Relaxed point defects in BaSrTi2O6 (I4mm)

Each is one defect in a periodic cell, named by the atoms that it adds and removes. Nearby atoms may have rearranged, and its site needn't be the most stable one. Unless it was free, the lattice is the bulk crystal's, which may come from another functional.

One O vacancy (Ba6O35Sr6Ti12, charge +2), loosely relaxed in r2SCAN:
59
Lattice="2.7871 -8.3613 -4.0103 8.3613 -2.7871 4.0103 -2.7871 -8.3613 4.0103" pbc="T T T"
Ba 2.782 -8.396 -3.979
Ti 2.783 -11.155 -2.005
O 1.422 -6.928 -2.041
O 1.369 -12.584 -1.851
O 1.402 -9.747 -1.914
O 4.171 -9.741 -1.941
O 6.969 -9.748 -1.931
Ti 2.787 -5.576 -1.725
Sr 2.869 -13.936 0.049
Ba 0.008 -11.118 0.047
Ba 5.571 -11.143 0.03
Sr 2.766 -8.422 0.048
Sr 8.258 -8.376 0.001
Ba 0.001 -5.577 0.03
Ba 5.592 -5.56 0.036
O 5.618 -13.954 0.079
O 8.355 -11.182 0.09
O 2.799 -11.136 0.093
O -0.008 -8.325 0.11
O 5.543 -8.332 0.052
O 2.792 -5.583 0.071
O -0.005 -2.818 0.106
Sr 2.786 -2.728 0.059
O 1.37 -15.272 1.939
Ti 5.562 -8.36 1.924
Ti 2.774 -16.725 1.962
O -1.364 -12.581 1.971
O 1.368 -12.574 1.987
Ti 2.785 -11.146 1.971
Ti 8.356 -11.147 1.958
Ti -0.016 -8.355 2.004
O 6.972 -6.96 2.05
O 4.194 -15.327 2.066
Ti 5.583 -13.946 2.052
O 4.195 -12.551 2.069
O 6.966 -12.538 2.085
O -1.384 -9.758 2.086
O 1.396 -9.756 2.08
O 4.187 -9.755 2.063
O 6.967 -9.744 2.051
O 4.19 -6.956 2.074
O 1.401 -6.949 2.09
Ti 2.794 -5.584 2.139
O 1.401 -4.196 2.092
O 4.197 -4.187 2.074
O 6.977 -4.19 2.079
O 6.988 -15.375 2.192
O -1.415 -6.908 2.187
Sr 5.569 -11.182 3.966
Ba 2.78 -8.385 4.044
O 5.583 -8.358 4.045
Sr 5.601 -5.526 3.987
O 5.571 -13.908 4.086
O 2.804 -11.149 4.11
O 0.016 -8.386 4.095
Ti 5.571 -8.361 5.825
Ti 5.575 -13.942 5.989
Ti 2.789 -11.146 5.997
O 4.197 -9.709 6.186

One Ba vacancy (Ba5O36Sr6Ti12, charge -2), loosely relaxed in r2SCAN:
59
Lattice="2.7871 -8.3613 -4.0103 8.3613 -2.7871 4.0103 -2.7871 -8.3613 4.0103" pbc="T T T"
Ti 2.767 -11.098 -2.089
O 1.408 -12.535 -1.935
O 1.389 -9.759 -1.905
O 4.187 -9.764 -1.91
O 6.968 -9.74 -1.922
O 1.382 -6.961 -1.911
O 4.185 -6.963 -1.904
O 1.409 -4.181 -1.923
Sr 2.751 -13.956 -0.026
Ba 0 -11.151 0.025
Ba 5.562 -11.153 0.024
Sr 2.766 -8.366 -0.044
Ba -0.002 -5.581 0.026
Ba 5.573 -5.575 0.018
O 0.01 -13.913 0.071
O 5.586 -13.926 0.099
O 2.788 -11.136 0.103
O 8.336 -11.145 0.077
O 0.017 -8.361 0.115
O 5.57 -8.358 0.102
O 2.79 -5.592 0.099
O 0.007 -2.812 0.073
Ti 2.722 -16.741 1.919
Ti -0.009 -14 1.919
Ti 8.416 -11.154 1.921
Ti 5.566 -13.946 1.988
Ti 2.764 -11.15 1.983
O -1.371 -9.77 2.046
Ti -0.068 -8.361 2.01
Ti 5.579 -8.364 1.979
Ti 2.77 -5.57 1.979
O 4.177 -15.324 2.068
O 6.959 -15.336 2.096
O 1.396 -12.551 2.07
O 4.199 -12.524 2.102
O 6.974 -12.536 2.08
O 1.385 -9.771 2.106
O 4.187 -9.757 2.09
O 6.968 -9.762 2.084
O 1.39 -6.951 2.097
O 4.2 -6.953 2.103
O 6.964 -6.96 2.089
O -1.368 -6.944 2.065
O 1.395 -4.178 2.074
O 4.19 -4.182 2.083
O 6.948 -4.205 2.058
Sr 5.582 -16.746 3.981
Sr 5.581 -11.158 4.009
Sr -0.022 -11.141 3.992
Ba 2.781 -8.361 4.035
Sr 5.598 -5.559 4
O 5.577 -13.936 4.108
O 2.793 -11.15 4.113
O 0.018 -8.364 4.085
O 5.579 -8.368 4.116
Ti 5.578 -13.886 6.025
Ti 2.836 -11.153 6.021
Ti 5.57 -8.423 6.022
O 4.164 -9.729 6.064

One Sr vacancy (Ba6O36Sr5Ti12, charge -2), loosely relaxed in r2SCAN:
59
Lattice="2.7871 -8.3613 -4.0103 8.3613 -2.7871 4.0103 -2.7871 -8.3613 4.0103" pbc="T T T"
Ba 2.783 -8.36 -3.968
Ti 2.787 -11.119 -2.008
O 4.224 -9.795 -2.007
Ti 5.533 -8.363 -2.018
Ti 2.794 -5.604 -2.009
O 1.407 -12.557 -1.936
O 6.991 -9.75 -1.923
O 1.408 -4.159 -1.923
Sr 2.787 -13.935 -0.004
Ba 0.014 -11.129 0.026
Ba 5.548 -11.139 0.021
Ba 0.009 -5.599 0.017
Ba 5.554 -5.598 0.025
Sr 2.774 -2.788 -0.002
O 0.007 -13.912 0.096
O 5.576 -13.929 0.1
O 2.785 -11.234 0.088
O 8.341 -11.149 0.097
O 5.67 -8.363 0.086
O 2.788 -5.49 0.083
O 0.006 -2.807 0.097
Ti 2.778 -11.119 1.943
Ti 0.034 -8.368 1.948
Ti 5.529 -8.365 1.937
Ti 2.775 -5.613 1.942
O 1.438 -15.288 2.01
Ti 5.564 -13.931 1.975
O 9.709 -12.591 2.002
Ti 8.385 -11.138 1.992
O 9.712 -9.709 1.998
O 4.203 -15.339 2.083
O 6.971 -15.322 2.088
O 1.386 -12.529 2.09
O 4.175 -12.545 2.104
O 6.943 -12.528 2.083
O -1.397 -9.753 2.103
O 1.349 -9.797 2.144
O 4.218 -9.801 2.133
O 6.952 -9.764 2.09
O -1.392 -6.958 2.117
O 6.975 -6.97 2.088
O 1.35 -6.928 2.133
O 4.232 -6.921 2.148
O 1.392 -4.199 2.086
O 4.182 -4.179 2.086
O 6.958 -4.197 2.111
Sr 5.576 -16.726 4.003
Sr 5.575 -11.151 3.994
Ba 2.79 -8.361 4.021
Sr 5.573 -5.574 4.006
O 5.575 -13.927 4.114
O 2.796 -11.16 4.12
O 8.269 -11.148 4.108
O 0.014 -8.361 4.117
O 5.584 -8.373 4.116
Ti 5.574 -13.947 6.005
Ti 2.768 -11.153 5.996
Ti 5.583 -8.369 5.992
O 4.175 -9.748 6.106

One Ti vacancy (Ba6O36Sr6Ti11, charge -4), loosely relaxed in r2SCAN:
59
Lattice="2.7871 -8.3613 -4.0103 8.3613 -2.7871 4.0103 -2.7871 -8.3613 4.0103" pbc="T T T"
Ba 2.795 -8.281 -3.92
O 1.399 -12.519 -2.002
Ti 2.803 -11.144 -2.014
O 1.401 -9.787 -1.911
O 4.212 -9.808 -1.943
O 4.298 -7.112 -1.936
O 7.064 -9.734 -1.834
Sr 2.808 -8.193 -0.131
Ba 5.581 -11.13 0.04
Ba 0.069 -5.574 -0.031
Ba 5.481 -5.579 -0.028
O 5.574 -13.915 0.127
Ba -0.005 -11.235 0.08
O 8.36 -11.211 0.096
O 2.802 -11.105 0.062
O 0.003 -8.387 0.102
O 5.559 -8.365 0.109
Sr 8.535 -8.365 0.131
O 0.001 -2.758 0.091
Sr 2.602 -13.944 0.162
O 2.765 -5.579 0.259
Ti 2.803 -16.726 1.998
O 6.948 -15.333 2.04
Ti 5.581 -13.922 2.017
Ti 2.781 -11.138 1.966
Ti 8.392 -11.141 2.004
Ti 0.013 -8.358 2.001
Ti 5.567 -8.352 2.034
O -1.352 -6.961 2.038
Ti 2.761 -5.57 2.049
O 4.192 -15.325 2.066
O 6.942 -12.585 2.118
O 4.212 -12.5 2.083
O 1.523 -12.416 2.055
O 9.656 -9.864 2.079
O 6.942 -9.783 2.082
O 1.383 -9.738 2.074
O 4.2 -9.724 2.106
O 1.373 -6.976 2.13
O 4.181 -6.949 2.133
O 6.926 -6.939 2.078
O 9.629 -6.84 2.061
O 1.339 -4.204 2.136
O 4.154 -4.159 2.1
O 6.906 -4.172 2.106
Sr 0.002 -11.333 3.846
O 8.368 -16.725 3.86
Sr 5.576 -11.128 4.013
O 5.597 -8.363 4.03
Sr 5.585 -5.583 4.02
O 5.522 -13.91 4.075
O 2.762 -11.14 4.111
O 0.023 -8.43 4.082
Ba 2.79 -8.369 4.053
Ti 5.567 -13.933 5.993
Ti 2.782 -11.152 6.007
O 4.216 -9.796 6.02
O 6.932 -12.49 6.064
Ti 5.595 -8.364 6.058

One interstitial O atom (Ba6O37Sr6Ti12, charge -2), loosely relaxed in r2SCAN:
61
Lattice="2.7871 -8.3613 -4.0103 8.3613 -2.7871 4.0103 -2.7871 -8.3613 4.0103" pbc="T T T"
Ba 2.802 -8.34 -3.914
Ti 2.864 -11.197 -1.972
O 1.379 -12.563 -1.923
O 1.372 -9.766 -1.907
O 4.149 -9.732 -1.886
O 1.397 -6.987 -1.89
O 4.191 -6.954 -1.914
Ti 2.811 -5.558 -1.892
Ti 5.575 -8.342 -1.829
Sr 2.79 -13.945 0.02
Ba -0.022 -11.17 0.047
Sr 2.57 -8.541 -0.048
O 5.784 -8.434 0.021
O 2.714 -5.348 -0.006
O -0.013 -13.936 0.108
O 2.781 -11.147 0.11
Ba 5.577 -11.143 0.063
O 8.347 -11.144 0.104
O -0.043 -8.373 0.115
Sr 8.37 -8.348 0.117
Ba 0.002 -5.571 0.067
O 0.026 -2.786 0.104
Sr 2.795 -2.803 0.108
O 5.368 -13.867 0.153
O 4.042 -7.101 1.015
Ti 5.597 -13.936 1.975
Ti 2.802 -11.134 2.033
O 9.676 -6.983 2.015
O 4.131 -1.486 2.044
O 4.173 -15.34 2.089
O 6.943 -15.336 2.091
O 6.944 -12.561 2.073
O 1.395 -12.512 2.053
O 4.192 -12.464 2.123
Ti 8.308 -11.074 2.068
O -1.393 -9.777 2.106
O 1.366 -9.779 2.097
O 6.976 -9.781 2.105
O 4.133 -9.677 2.083
Ti 0.002 -8.359 2.124
Ti 5.335 -8.106 2.079
O 1.451 -7.005 2.079
O 6.878 -6.932 2.11
Ti 3.038 -5.814 2.059
O 4.213 -4.277 2.099
O 1.365 -4.161 2.103
O 6.984 -4.157 2.112
Ti 5.585 -2.782 2.064
O -1.357 -6.974 2.174
O 4.317 -6.838 3.143
Ba 2.866 -13.846 4
Sr 5.596 -11.12 4.023
O 5.563 -13.914 4.124
O 2.8 -11.146 4.123
O -0.002 -8.373 4.086
O 5.628 -8.584 4.206
Ba 2.705 -8.446 4.182
Sr 5.777 -5.389 4.178
Ti 5.595 -13.923 6.022
Ti 5.581 -8.36 6.053
O 4.131 -9.763 6.172

One interstitial O atom (Ba6O37Sr6Ti12, charge -1, atomic moments summing to 0.9 μB), loosely relaxed in r2SCAN:
61
Lattice="2.7871 -8.3613 -4.0103 8.3613 -2.7871 4.0103 -2.7871 -8.3613 4.0103" pbc="T T T"
Ba 2.798 -8.341 -3.918
Ti 2.853 -11.186 -1.972
O 6.924 -9.83 -1.962
O 1.382 -12.562 -1.923
O 1.377 -9.76 -1.909
O 4.153 -9.744 -1.887
O 1.388 -6.979 -1.893
O 4.17 -6.971 -1.869
Ti 2.803 -5.558 -1.9
Ti 5.581 -8.347 -1.836
Sr 2.78 -13.948 0.04
Sr 2.595 -8.52 -0.029
O 5.765 -8.435 0.038
O 2.712 -5.366 0.026
O -0.006 -13.937 0.11
O 5.39 -13.869 0.137
Ba -0.016 -11.161 0.053
O 2.781 -11.149 0.108
Ba 5.58 -11.148 0.066
O 8.348 -11.139 0.107
O -0.038 -8.368 0.099
Sr 8.381 -8.349 0.099
Ba 0.004 -5.571 0.067
O 0.024 -2.787 0.112
Sr 2.797 -2.789 0.089
O 4.061 -7.073 1.158
Ti 5.591 -13.932 1.979
Ti 2.796 -11.145 2.034
O 9.694 -6.977 2.029
Ti 2.908 -5.683 2.049
O 4.171 -15.338 2.089
O 6.954 -15.33 2.064
O 6.945 -12.555 2.073
O 1.395 -12.525 2.064
O 4.19 -12.478 2.121
Ti 8.318 -11.089 2.073
O -1.397 -9.771 2.102
O 1.369 -9.774 2.095
O 6.952 -9.759 2.105
O 4.15 -9.698 2.078
Ti -0.004 -8.36 2.121
Ti 5.469 -8.239 2.087
O 1.427 -6.988 2.073
O 6.901 -6.953 2.114
O 4.191 -4.257 2.107
O 1.382 -4.181 2.102
O 6.972 -4.171 2.117
Ti 5.59 -2.774 2.065
O -1.37 -6.975 2.155
O 4.296 -6.865 3.008
Ba 2.869 -13.849 4.018
Sr 5.589 -11.135 4.047
O 5.57 -13.927 4.12
O 2.796 -11.147 4.125
O -0.011 -8.361 4.088
O 5.633 -8.556 4.175
Ba 2.702 -8.439 4.152
Sr 5.752 -5.405 4.163
Ti 5.599 -13.924 6.022
Ti 5.587 -8.36 6.051
O 4.139 -9.758 6.156

One interstitial Ba atom (Ba7O36Sr6Ti12, charge +2), loosely relaxed in r2SCAN:
61
Lattice="2.7871 -8.3613 -4.0103 8.3613 -2.7871 4.0103 -2.7871 -8.3613 4.0103" pbc="T T T"
Ba 2.744 -8.429 -3.923
Ti 2.758 -5.597 -1.998
Ti 2.933 -11.128 -1.881
O 4.279 -9.819 -1.935
O 7.041 -9.68 -1.899
O 4.128 -7.028 -1.889
O 1.395 -4.155 -1.877
O 1.519 -12.693 -1.622
O 1.541 -9.622 -1.646
Sr 8.357 -8.351 0.047
Sr 2.797 -8.349 0.046
Sr 2.771 -13.954 0.069
O 5.804 -13.922 0.142
Ba 5.661 -11.211 0.057
O 5.603 -8.42 0.058
O 2.682 -5.603 0.075
O -0.027 -13.997 0.172
O 8.361 -11.315 0.203
O 2.876 -11.112 0.152
O -0.003 -8.29 0.183
O -0.11 -2.794 0.221
Ba 0.03 -11.148 0.283
Ba 8.431 -13.976 1.232
O 4.059 -4.027 1.812
Ti 5.569 -8.451 1.89
O 4.06 -7.078 1.878
O 7.005 -7.034 1.948
Ti 2.636 -5.599 1.908
Ti 2.797 -16.73 1.97
O 4.137 -15.286 2.033
Ti 2.816 -11.101 2.01
Ti -0.01 -8.358 2.038
Ti 5.523 -13.928 2.06
O 4.174 -12.56 2.073
O 1.382 -12.531 2.104
Ti 8.371 -11.049 2.101
O -1.362 -9.791 2.14
O 4.246 -9.789 2.117
O 1.434 -9.713 2.102
O 6.96 -9.745 2.119
O 9.689 -9.703 2.096
O -1.447 -7.04 2.153
O 1.316 -6.898 2.175
O 1.399 -4.198 2.153
O 6.85 -15.431 2.341
O 6.881 -12.45 2.338
Sr 5.452 -5.523 2.675
Ba 2.753 -13.934 3.783
Sr -0.003 -11.139 4.013
O 5.558 -13.943 4.128
O 2.833 -11.062 4.061
Sr 5.581 -11.142 4.054
O 0.005 -8.386 4.126
Ba 2.842 -8.283 4.057
Ba 8.27 -8.304 4.075
O 5.567 -8.257 4.237
O 4.256 -12.452 5.94
Ti 2.77 -11.027 5.899
Ti 5.633 -13.934 5.958
Ti 5.581 -8.491 6.133
O 4.17 -9.769 6.154

One interstitial Sr atom (Ba6O36Sr7Ti12, charge +2), loosely relaxed in r2SCAN:
61
Lattice="2.7871 -8.3613 -4.0103 8.3613 -2.7871 4.0103 -2.7871 -8.3613 4.0103" pbc="T T T"
O 4.239 -9.82 -1.985
Ti 2.766 -5.604 -2
Ti 2.88 -11.136 -1.913
O 7.024 -9.718 -1.905
O 4.137 -7.023 -1.899
O 1.393 -4.143 -1.853
O 1.483 -9.667 -1.656
O 1.466 -12.631 -1.635
Sr 2.755 -13.942 0.05
Ba 5.655 -11.212 0.043
Sr 2.786 -8.357 0.032
O 5.58 -8.439 0.04
Sr 8.361 -8.341 0.027
Ba 11.093 -11.215 0.067
O 2.877 -11.114 0.146
O 2.692 -5.613 0.064
O -0.03 -13.984 0.169
O 5.881 -13.928 0.165
O 8.359 -11.402 0.201
O -0.008 -8.293 0.184
Ba 0.038 -11.138 0.294
Sr 8.414 -13.943 1.343
O 4.098 -4.097 1.85
Ti 5.574 -8.441 1.869
O 4.092 -7.051 1.88
O 7.001 -7.043 1.914
Ti 2.682 -5.587 1.889
Ti 2.795 -16.738 1.963
O 4.157 -15.302 2.039
Ti 2.822 -11.104 2.005
Ti 0.003 -8.336 2.039
Ti 5.534 -13.928 2.053
O 4.184 -12.562 2.067
O 1.389 -12.537 2.102
Ti 8.367 -11.078 2.083
O 4.245 -9.784 2.135
O 6.954 -9.758 2.112
O 1.429 -9.716 2.102
O 9.689 -9.72 2.075
O -1.444 -7.006 2.125
O 1.392 -4.189 2.112
O -1.372 -9.788 2.163
O 1.335 -6.894 2.178
O 6.898 -15.39 2.333
O 6.914 -12.481 2.333
Sr 5.524 -5.558 2.877
Ba 2.766 -13.938 3.856
Sr 5.588 -11.162 4.044
Sr 0.038 -11.135 4.025
Ba 2.838 -8.293 4.043
O 5.578 -13.934 4.135
O 2.817 -11.082 4.062
O 0.005 -8.366 4.12
Ba 8.274 -8.299 4.071
O 5.568 -8.113 4.232
O 8.074 -5.583 4.221
O 4.233 -12.463 5.935
Ti 2.79 -11.059 5.898
Ti 5.623 -13.93 5.964
O 4.167 -9.752 6.126
Ti 5.582 -8.439 6.109

One interstitial Ti atom (Ba6O36Sr6Ti13, charge +4), loosely relaxed in r2SCAN:
61
Lattice="2.7871 -8.3613 -4.0103 8.3613 -2.7871 4.0103 -2.7871 -8.3613 4.0103" pbc="T T T"
Ti 2.768 -11.159 -2.008
O 1.387 -9.777 -1.894
O 4.142 -9.73 -1.859
O 1.441 -7.038 -1.787
O 4.185 -6.99 -1.829
Ti 2.918 -5.493 -1.849
O 1.482 -4.125 -1.79
O 6.412 -8.367 -0.349
Sr 2.812 -13.901 -0.045
Ba 5.657 -11.068 -0.012
Ba 11.034 -11.122 0.019
Sr 2.709 -8.351 0.019
O 0.018 -13.941 0.133
Ba -0.016 -11.162 0.061
O 2.759 -11.213 0.064
O -0.049 -8.38 0.115
O 2.81 -5.535 0.086
O -0.004 -2.756 0.149
O 8.325 -11.132 0.177
Ba -0.001 -5.564 0.178
Sr 8.613 -8.369 0.853
O 4.152 -15.342 1.616
Ti 2.526 -16.732 1.795
Ti 5.634 -13.835 1.871
Ti 2.88 -11.144 1.907
O 4.208 -9.746 1.876
O 4.22 -7.001 1.875
O 4.212 -12.585 1.965
Ti 8.414 -11.187 2.038
Ti 0.006 -8.39 1.969
Ti 2.838 -5.532 1.979
O 4.191 -4.133 1.972
O 9.62 -15.331 2.058
O 1.45 -12.565 2.119
O 6.978 -12.605 2.102
O 1.354 -9.773 2.063
O -1.43 -9.745 2.073
O 1.344 -6.952 2.071
O 1.393 -4.188 2.114
O 6.959 -4.143 2.106
O 6.947 -9.751 2.164
O 6.965 -6.97 2.177
O 6.635 -15.5 2.257
Ti 5.646 -8.338 2.261
Ti 5.051 -16.716 2.438
Ba 2.838 -8.358 3.675
Ba 2.892 -14.019 4.022
Sr -0.013 -11.154 3.968
O 3.007 -11.165 4.019
Sr 5.653 -11.192 3.985
O -0.196 -8.331 3.99
O 3.014 -5.563 4.016
Sr 5.643 -5.512 4.014
O 5.452 -8.336 4.081
O 5.551 -13.974 4.177
O 1.361 -9.739 5.634
Ti 2.82 -11.246 5.841
Ti 5.626 -13.865 6.025
O 6.772 -9.756 6.022
Ti 5.577 -8.368 6.186
O 3.842 -9.595 6.253

O in place of one Ba atom (Ba5O37Sr6Ti12, charge -2), loosely relaxed in r2SCAN:
60
Lattice="2.7871 -8.3613 -4.0103 8.3613 -2.7871 4.0103 -2.7871 -8.3613 4.0103" pbc="T T T"
Ti 2.823 -11.036 -2.083
O 6.908 -9.787 -1.959
O 1.389 -9.765 -1.912
O 4.176 -9.773 -1.889
O 4.18 -6.986 -1.872
O 1.367 -6.95 -1.936
O 1.447 -4.188 -1.933
Sr 2.807 -13.945 0.012
Ba 5.556 -11.155 0.038
Sr 2.786 -8.345 -0.04
Ba 0.037 -5.58 0.019
Ba 5.573 -5.604 0.025
O 0.092 -13.886 0.086
O 5.577 -13.95 0.119
O 8.286 -11.164 0.093
Ba -0.005 -11.122 0.055
O 2.761 -11.146 0.119
O 0.042 -8.366 0.136
O 5.571 -8.391 0.123
Sr 8.343 -8.305 0.101
O 2.79 -5.613 0.128
O 0.061 -2.831 0.087
Ti 2.77 -16.724 1.931
Ti 0.025 -13.98 1.924
Ti 8.436 -11.134 1.927
O 9.721 -15.283 2.043
Ti 5.606 -13.944 2.02
Ti 2.787 -11.146 1.995
Ti 5.605 -8.36 2
Ti -0.062 -8.346 2.039
Ti 2.78 -5.576 1.999
Ti 5.593 -2.843 2.049
O 4.168 -15.353 2.079
O 6.966 -15.313 2.114
O 1.408 -12.56 2.124
O 6.969 -12.569 2.091
O 4.188 -12.546 2.092
O 4.151 -9.77 2.089
O 6.945 -9.835 2.12
O 7.033 -7.122 2.079
O 1.442 -7.002 2.101
O 4.237 -6.958 2.135
O -1.263 -6.858 2.087
Ti 8.343 -5.501 2.054
O 1.353 -4.216 2.118
O 4.14 -4.18 2.082
O 1.358 -9.809 2.159
O 6.767 -4.554 2.155
Sr 5.626 -11.167 3.928
Sr 0.009 -11.145 4.009
Ba 2.793 -8.379 4.041
O 5.559 -13.939 4.125
O 0.017 -8.347 4.096
Sr 5.57 -5.581 4.069
O 2.871 -11.164 4.175
O 5.572 -8.432 4.154
O 6.927 -12.515 6.048
Ti 5.693 -8.312 6.047
O 3.999 -9.443 6.229
O 4.656 -10.749 6.282

O in place of one Ba atom (Ba5O37Sr6Ti12, charge -4), loosely relaxed in r2SCAN:
60
Lattice="2.7871 -8.3613 -4.0103 8.3613 -2.7871 4.0103 -2.7871 -8.3613 4.0103" pbc="T T T"
O 1.444 -12.465 -1.986
Ti 5.481 -8.348 -1.97
O 1.408 -4.239 -1.993
Ti 2.778 -11.185 -1.903
O 4.33 -9.844 -1.947
O 1.469 -9.737 -1.857
O 1.39 -6.975 -1.876
O 4.174 -7.019 -1.855
Sr 2.796 -13.948 0.024
O 2.827 -11.17 0.03
O 5.587 -8.387 0.029
O 0.049 -2.836 0.038
O 5.635 -13.988 0.097
O 0.29 -13.838 0.135
Ba 0.037 -11.2 0.051
Ba 5.619 -11.152 0.058
O -0.01 -8.381 0.1
Sr 2.816 -8.38 0.051
Sr 8.152 -8.165 0.133
Ba -0.006 -5.583 0.083
O 2.784 -5.561 0.09
Ba 5.589 -5.549 0.083
Sr 2.814 -2.749 0.097
O 8.267 -11.427 0.175
O 4.149 -15.307 2.037
Ti 0.005 -13.95 1.98
O 4.231 -12.558 2.05
Ti 8.519 -11.165 1.984
O -1.347 -9.819 2.03
O 1.402 -9.773 2.013
O 4.137 -7.022 1.986
O 6.966 -6.946 2.035
Ti 2.872 -5.519 2.012
O 4.399 -18.116 2.138
Ti 5.61 -13.985 2.055
O 7.022 -12.676 2.106
O 1.422 -12.596 2.075
O 4.198 -9.788 2.081
O 6.986 -9.787 2.06
Ti 5.596 -8.361 2.147
Ti -0.01 -8.344 2.075
O -1.394 -6.983 2.057
O 1.348 -6.989 2.077
O 1.402 -4.226 2.1
O 4.169 -4.234 2.084
O 6.979 -4.198 2.073
O 6.919 -15.528 2.152
Ti 2.798 -11.16 2.156
Ti 8.374 -5.458 2.176
O 6.952 -18.099 3.363
Sr 5.77 -11.315 3.912
O 2.631 -11.227 3.976
Ba 2.754 -8.344 4.016
O 5.633 -8.2 3.969
O 5.577 -13.939 4.063
O 0.055 -8.42 4.093
Sr 5.628 -5.606 4.108
O 4.36 -9.948 5.158
Ti 3.124 -10.903 6.281
Ti 5.351 -8.74 6.272

O in place of one Ba atom (Ba5O37Sr6Ti12, charge -1, atomic moments summing to 0.9 μB), loosely relaxed in r2SCAN:
60
Lattice="2.7871 -8.3613 -4.0103 8.3613 -2.7871 4.0103 -2.7871 -8.3613 4.0103" pbc="T T T"
Ti 2.834 -11.027 -2.101
O 1.383 -12.47 -1.979
O 1.364 -6.942 -1.954
O 1.395 -9.755 -1.914
O 4.198 -9.772 -1.884
O 6.939 -9.792 -1.947
O 4.176 -6.977 -1.884
O 1.411 -4.186 -1.944
Sr 2.812 -13.933 0.013
Ba 0.017 -11.12 0.05
Sr 2.777 -8.348 -0.042
Ba 0.025 -5.586 0.013
Ba 5.569 -5.599 0.02
O 0.089 -13.875 0.083
O 5.589 -13.946 0.117
Ba 5.547 -11.156 0.055
O 8.266 -11.181 0.1
O 2.769 -11.142 0.13
O 0.041 -8.364 0.135
O 5.567 -8.375 0.131
Sr 8.321 -8.33 0.068
O 2.776 -5.619 0.132
O 0.081 -2.823 0.082
Ti 2.745 -16.704 1.924
Ti 0.027 -13.999 1.913
Ti 8.438 -11.132 1.929
Ti 5.596 -13.938 2.01
Ti 2.775 -11.15 1.992
Ti 5.564 -8.36 1.998
Ti -0.059 -8.341 2.03
Ti 2.751 -5.595 1.995
O 4.166 -15.36 2.077
O 6.964 -15.358 2.11
O 1.392 -12.557 2.125
O 4.185 -12.553 2.096
O 6.972 -12.57 2.101
O 4.168 -9.769 2.098
O 6.959 -9.78 2.105
O 1.416 -7.003 2.114
O 4.209 -6.966 2.13
O 6.98 -7.012 2.109
O -1.282 -6.867 2.088
O 6.792 -4.48 2.117
O 1.362 -4.215 2.113
O 4.134 -4.174 2.073
Ti 5.499 -2.861 2.059
O 1.362 -9.809 2.162
Sr 5.626 -11.169 3.958
Sr -0.003 -11.14 3.998
O 5.569 -13.959 4.113
O 0.015 -8.366 4.099
Ba 2.792 -8.37 4.05
Sr 5.574 -5.58 4.055
O 2.887 -11.153 4.198
O 5.573 -8.42 4.157
Ti 5.637 -13.922 6.035
O 6.923 -12.538 6.035
Ti 5.719 -8.274 6.034
O 4.077 -9.551 6.229
O 4.73 -10.805 6.414

O in place of one Ba atom (Ba5O37Sr6Ti12, charge -3, atomic moments summing to 0.9 μB), loosely relaxed in r2SCAN:
60
Lattice="2.7871 -8.3613 -4.0103 8.3613 -2.7871 4.0103 -2.7871 -8.3613 4.0103" pbc="T T T"
O 1.407 -12.524 -1.965
Ti 5.472 -8.355 -1.975
O 1.379 -6.959 -1.969
O 1.423 -4.22 -1.969
Ti 2.785 -11.18 -1.901
O 1.446 -9.758 -1.888
O 4.287 -9.848 -1.936
O 7.152 -9.764 -1.873
O 4.178 -7.014 -1.88
O 2.81 -11.176 0.027
O 5.581 -8.392 0.032
O 0.032 -2.837 0.039
O 5.63 -13.97 0.08
Sr 2.806 -13.939 0.061
O 0.262 -13.816 0.115
O 8.255 -11.395 0.135
Ba 0.026 -11.16 0.066
Ba 5.599 -11.165 0.076
O 0.024 -8.37 0.075
Sr 2.814 -8.371 0.059
Sr 8.222 -8.221 0.134
Ba 0.015 -5.595 0.066
O 2.784 -5.599 0.073
Ba 5.585 -5.573 0.079
Sr 2.802 -2.749 0.104
O 4.146 -15.326 2.042
Ti 0.014 -13.936 1.996
Ti 8.505 -11.165 1.986
O -1.37 -9.796 2.032
O 1.399 -9.774 2.042
O -1.369 -6.969 2.04
O 4.156 -7.005 2.016
O 6.979 -6.984 2.034
Ti 2.87 -5.532 2.03
O 6.938 -15.492 2.144
Ti 5.598 -13.965 2.079
O 1.426 -12.585 2.089
O 4.214 -12.559 2.063
O 7.004 -12.649 2.107
O 4.178 -9.783 2.088
O 6.967 -9.793 2.065
Ti 5.613 -8.363 2.141
Ti 0.002 -8.345 2.089
O 1.359 -7 2.084
O 1.395 -4.228 2.083
O 4.168 -4.207 2.057
O 6.957 -4.231 2.056
Ti 2.795 -11.149 2.177
Ti 8.378 -5.467 2.179
O 7.058 -18.21 3.203
O 5.573 -13.956 4.046
Sr 5.765 -11.279 3.972
O 2.67 -11.215 4.015
Ba 2.764 -8.327 4.042
O 5.642 -8.238 4
O 0.046 -8.424 4.079
Sr 5.633 -5.605 4.123
O 4.339 -9.897 5.292
Ti 3.002 -11.022 6.239
Ti 5.503 -8.573 6.231
